Relaxed crystal structures

TiAsO3 (Pmm2), relaxed in r2SCAN+U+rVV10:
{"group": "Pmm2", "cell": {"a": 2.995, "b": 5.338, "c": 3.86}, "sites": [["Ti", "1a", 0, 0, 0], ["As", "1d", 0.5, 0.5, 0.3755], ["O", "1a", 0, 0, 0.5543], ["O", "2h", 0.5, 0.2495, 0.052]]}

TiAsO3 (Fmm2), relaxed in r2SCAN+U+rVV10:
{"group": "Fmm2", "cell": {"a": 6.035, "b": 10.626, "c": 7.768}, "sites": [["Ti", "8c", 0, 0.256, 0], ["As", "8d", 0.2186, 0, 0.1858], ["O", "16e", 0.2421, 0.1258, 0.0263], ["O", "8c", 0, 0.2427, 0.2785]]}

TiAsO3 (C2/c), relaxed in r2SCAN+U+rVV10:
{"group": "C2/c", "cell": {"a": 20.338, "b": 4.609, "c": 5.395, "beta": 94.3}, "sites": [["Ti", "8f", 0.1919, 0.7133, 0.8241], ["As", "8f", 0.0497, 0.1847, 0.9834], ["O", "8f", 0.0922, 0.9405, 0.7754], ["O", "8f", 0.1538, 0.446, 0.036], ["O", "8f", 0.2238, 0.0594, 0.6371]]}

Ti2As2O7 (C2/c), no spin, relaxed in r2SCAN+U+rVV10:
{"group": "C2/c", "cell": {"a": 21.92, "b": 4.605, "c": 5.362, "beta": 81.98}, "sites": [["Ti", "8f", 0.1954, 0.7162, 0.8717], ["As", "8f", 0.0659, 0.1878, 0.1438], ["O", "8f", 0.1045, 0.9336, 0.9122], ["O", "8f", 0.1602, 0.4365, 0.1077], ["O", "8f", 0.2254, 0.0639, 0.6601], ["O", "4e", 0, 0.942, 0.25]]}

TiAsO3 (P21/c), relaxed in r2SCAN+U+rVV10:
{"group": "P2_1/c", "cell": {"a": 32.122, "b": 4.528, "c": 5.438, "beta": 85.78}, "sites": [["As", "4e", 0.0185, 0.0116, 0.8036], ["O", "4e", 0.1023, 0.6899, 0.9429], ["As", "4e", 0.127, 0.9298, 0.7117], ["O", "4e", 0.1739, 0.7046, 0.6545], ["As", "4e", 0.2191, 0.9469, 0.5766], ["O", "4e", 0.2448, 0.691, 0.3503], ["O", "4e", 0.2823, 0.1949, 0.5735], ["Ti", "4e", 0.3059, 0.4751, 0.3396], ["O", "4e", 0.3281, 0.806, 0.1267], ["O", "4e", 0.3593, 0.1946, 0.8327], ["Ti", "4e", 0.382, 0.514, 0.6139], ["O", "4e", 0.4067, 0.8039, 0.3854], ["O", "4e", 0.4367, 0.1963, 0.0951], ["Ti", "4e", 0.4614, 0.4905, 0.867], ["O", "4e", 0.4848, 0.8019, 0.6431]]}

Ti3As2O9 (P21), no spin, relaxed in r2SCAN+U+rVV10:
{"group": "P2_1", "cell": {"a": 8.483, "b": 4.872, "c": 8.706, "beta": 91.18}, "sites": [["Ti", "2a", 0.8885, 0.0141, 0.135], ["Ti", "2a", 0.45, 0.5, 0.1364], ["Ti", "2a", 0.2374, 0.0064, 0.1133], ["As", "2a", 0.5826, -0.0019, 0.3638], ["As", "2a", 0.0924, 0.4976, 0.345], ["O", "2a", 0.5776, 0.3248, 0.2748], ["O", "2a", 0.7437, 0.863, 0.2651], ["O", "2a", 0.4228, 0.8354, 0.2531], ["O", "2a", 0.0819, 0.8254, 0.2435], ["O", "2a", 0.2583, 0.3382, 0.2499], ["O", "2a", 0.9366, 0.3203, 0.2586], ["O", "2a", 0.5855, 0.6729, -0.0077], ["O", "2a", 0.918, 0.6728, -0.0045], ["O", "2a", 0.261, 0.6701, 0.0055]]}

TiAsO3 (C2), relaxed in r2SCAN+U+rVV10:
{"group": "C2", "cell": {"a": 64.935, "b": 4.657, "c": 5.364, "beta": 86.28}, "sites": [["As", "4c", 0.016, 0.1807, 0.8697], ["As", "4c", 0.0095, 0.5464, 0.1882], ["O", "4c", 0.0541, 0.6979, 0.6609], ["O", "4c", 0.0545, 0.8276, 0.1614], ["As", "4c", 0.0668, 0.9346, 0.4355], ["As", "4c", 0.0661, 0.583, 0.9353], ["O", "4c", 0.0898, 0.7147, 0.3765], ["O", "4c", 0.0897, 0.7961, 0.8758], ["As", "4c", 0.1123, 0.9479, 0.2924], ["As", "4c", 0.1118, 0.562, 0.7932], ["O", "4c", 0.1246, 0.6864, 0.0738], ["O", "4c", 0.1246, 0.8186, 0.5743], ["O", "4c", 0.1435, 0.1895, 0.2926], ["O", "4c", 0.1436, 0.3092, 0.7932], ["Ti", "4c", 0.1549, 0.4754, 0.0641], ["Ti", "4c", 0.155, 0.0254, 0.5654], ["O", "4c", 0.1654, 0.8132, 0.8611], ["O", "4c", 0.1654, 0.6862, 0.3615], ["O", "4c", 0.1814, 0.1858, 0.5584], ["O", "4c", 0.1814, 0.3141, 0.0585], ["Ti", "4c", 0.192, 0.5148, 0.3494], ["Ti", "4c", 0.1921, 0.9856, 0.8496], ["O", "4c", 0.2039, 0.8141, 0.1315], ["O", "4c", 0.2039, 0.6859, 0.6315], ["O", "4c", 0.2194, 0.1858, 0.8296], ["O", "4c", 0.2194, 0.3142, 0.3295], ["Ti", "4c", 0.2311, 0.4902, 0.6122], ["Ti", "4c", 0.2311, 0.0103, 0.1127], ["O", "4c", 0.2422, 0.8121, 0.3987], ["O", "4c", 0.2422, 0.6879, 0.8987]]}

TiAsO3 (C2), relaxed in r2SCAN+U+rVV10:
{"group": "C2", "cell": {"a": 59.653, "b": 4.922, "c": 5.521, "beta": 86.14}, "sites": [["As", "4c", 0.0164, 0.7756, 0.859], ["As", "4c", 0.0118, 0.1256, 0.1703], ["O", "4c", 0.0588, 0.479, 0.3123], ["O", "4c", 0.062, 0.9731, 0.5007], ["As", "4c", 0.0695, 0.8029, 0.2131], ["As", "4c", 0.0646, 0.3154, 0.5959], ["O", "4c", 0.0984, 0.7524, 0.2552], ["O", "4c", 0.0947, 0.3373, 0.5624], ["As", "4c", 0.1088, 0.6717, 0.5496], ["As", "4c", 0.1211, 0.23, 1.0006], ["O", "4c", 0.1382, 0.0609, 0.2142], ["O", "4c", 0.1353, 0.549, 0.4353], ["O", "4c", 0.1351, 0.5487, 0.9599], ["O", "4c", 0.1354, 0.0916, 0.7362], ["Ti", "4c", 0.1548, 0.2261, 0.4958], ["Ti", "4c", 0.1554, 0.7248, 0.1391], ["O", "4c", 0.1728, 0.4033, 0.194], ["O", "4c", 0.1716, 0.8958, 0.4295], ["O", "4c", 0.1757, 0.402, 0.6867], ["O", "4c", 0.1759, 0.9012, 0.9213], ["Ti", "4c", 0.1931, 0.2334, 0.9644], ["Ti", "4c", 0.193, 0.7307, 0.619], ["O", "4c", 0.2105, 0.5631, 0.8958], ["O", "4c", 0.2104, 0.0633, 0.6607], ["O", "4c", 0.2136, 0.0627, 0.1596], ["O", "4c", 0.2137, 0.5637, 0.394], ["Ti", "4c", 0.231, 0.2321, 0.4366], ["Ti", "4c", 0.2311, 0.7321, 0.092], ["O", "4c", 0.2484, 0.4013, 0.1335], ["O", "4c", 0.2484, 0.9015, 0.3686]]}

TiAsO3 (C2), relaxed in r2SCAN+U+rVV10:
{"group": "C2", "cell": {"a": 60.336, "b": 4.92, "c": 5.524, "beta": 85.19}, "sites": [["As", "4c", -0.0115, 0.5, 0.8302], ["As", "4c", 0.0166, -0.151, -0.1406], ["O", "4c", 0.0603, 0.583, 0.3779], ["O", "4c", 0.0645, 1.0778, 0.5616], ["As", "4c", 0.0702, 0.9073, 0.27], ["As", "4c", 0.0673, 0.4203, 0.6555], ["O", "4c", 0.0991, 0.8568, 0.2857], ["O", "4c", 0.097, 0.4468, 0.6003], ["As", "4c", 0.1105, 0.7831, 0.5763], ["As", "4c", 0.1223, 0.3377, 0.0242], ["O", "4c", 0.1392, 0.1687, 0.2358], ["O", "4c", 0.1366, 0.6582, 0.4552], ["O", "4c", 0.1361, 0.6579, 0.9815], ["O", "4c", 0.1368, 0.2007, 0.7585], ["Ti", "4c", 0.1558, 0.3346, 0.5129], ["Ti", "4c", 0.1563, 0.8332, 0.1557], ["O", "4c", 0.1736, 0.5117, 0.2073], ["O", "4c", 0.1724, 1.0046, 0.4432], ["O", "4c", 0.1765, 0.5111, 0.6999], ["O", "4c", 0.1766, 1.0098, 0.9347], ["Ti", "4c", 0.1937, 0.3421, 0.9744], ["Ti", "4c", 0.1935, 0.8395, 0.6291], ["O", "4c", 0.2109, 0.6719, 0.903], ["O", "4c", 0.2108, 0.1723, 0.6678], ["O", "4c", 0.2139, 0.1716, 0.1661], ["O", "4c", 0.214, 0.6725, 0.4004], ["Ti", "4c", 0.2312, 0.3409, 0.44], ["Ti", "4c", 0.2312, 0.8409, 0.0953], ["O", "4c", 0.2484, 0.5101, 0.1338], ["O", "4c", 0.2484, 1.0103, 0.3689]]}

TiAsO3 (P21/c), relaxed in r2SCAN+U+rVV10:
{"group": "P2_1/c", "cell": {"a": 7.289, "b": 4.982, "c": 7.148, "beta": 101.71}, "sites": [["Ti", "4e", 0.0862, 0.2421, 0.1165], ["As", "4e", 0.3725, 0.6488, 0.8983], ["O", "4e", 0.0532, 0.0806, 0.8502], ["O", "4e", 0.1735, 0.5653, 0.0061], ["O", "4e", 0.3185, 0.099, 0.2128]]}
